Relaxed crystal structures

SmAsTe (Pnma), relaxed in r2SCAN:
{"group": "Pnma", "cell": {"a": 7.682, "b": 4.106, "c": 10.118}, "sites": [["Sm", "4c", 0.229, 0.25, 0.158], ["As", "4c", 0.0928, 0.25, 0.4612], ["Te", "4c", 0.0875, 0.25, 0.8511]]}

LaSbTe (Pnma), relaxed in r2SCAN:
{"group": "Pnma", "cell": {"a": 8.139, "b": 4.383, "c": 10.745}, "sites": [["La", "4c", 0.2148, 0.25, 0.1573], ["Sb", "4c", 0.1032, 0.25, 0.4577], ["Te", "4c", 0.0886, 0.25, 0.8441]]}

ThGeTe (Pnma), relaxed in r2SCAN:
{"group": "Pnma", "cell": {"a": 7.988, "b": 4.184, "c": 9.932}, "sites": [["Th", "4c", 0.2368, 0.25, 0.1577], ["Ge", "4c", 0.0886, 0.25, 0.463], ["Te", "4c", 0.074, 0.25, 0.8522]]}

LaIrTe (F-43m), relaxed in r2SCAN:
{"group": "F-43m", "cell": {"a": 6.765}, "sites": [["La", "4a", 0, 0, 0], ["Te", "4b", 0.5, 0.5, 0.5], ["Ir", "4c", 0.25, 0.25, 0.25]]}

LaBiTe (Pnma), relaxed in r2SCAN:
{"group": "Pnma", "cell": {"a": 8.167, "b": 4.462, "c": 10.975}, "sites": [["La", "4c", 0.2126, 0.25, 0.1559], ["Bi", "4c", 0.1115, 0.25, 0.4557], ["Te", "4c", 0.0867, 0.25, 0.8403]]}

AcSbTe (Pnma), relaxed in r2SCAN:
{"group": "Pnma", "cell": {"a": 8.392, "b": 4.491, "c": 11.045}, "sites": [["Ac", "4c", 0.2108, 0.25, 0.1564], ["Sb", "4c", 0.0985, 0.25, 0.4589], ["Te", "4c", 0.0932, 0.25, 0.8447]]}

SrBiTe (Pmn21), relaxed in r2SCAN:
{"group": "Pmn2_1", "cell": {"a": 4.663, "b": 20.32, "c": 4.76}, "sites": [["Bi", "2a", 0, 0.0785, 0.04], ["Bi", "2a", 0, 0.929, 0.9665], ["Sr", "2a", 0, 0.2547, 0.0054], ["Te", "2a", 0, 0.7499, 0.0048], ["Te", "2a", 0, 0.4182, 0.0028], ["Sr", "2a", 0, 0.5836, 0.0029]]}

AcBiTe (Pnma), relaxed in r2SCAN:
{"group": "Pnma", "cell": {"a": 20.15, "b": 4.606, "c": 4.644}, "sites": [["Ac", "4c", 0.1433, 0.25, 0.2557], ["Bi", "4c", 0.0013, 0.25, 0.7752], ["Te", "4c", 0.3137, 0.25, 0.2546]]}

AcSbTe (Pnma), relaxed in PBE:
{"group": "Pnma", "cell": {"a": 8.343, "b": 4.492, "c": 11.064}, "sites": [["Ac", "4c", 0.2108, 0.25, 0.1557], ["Sb", "4c", 0.1011, 0.25, 0.4582], ["Te", "4c", 0.0954, 0.25, 0.8444]]}
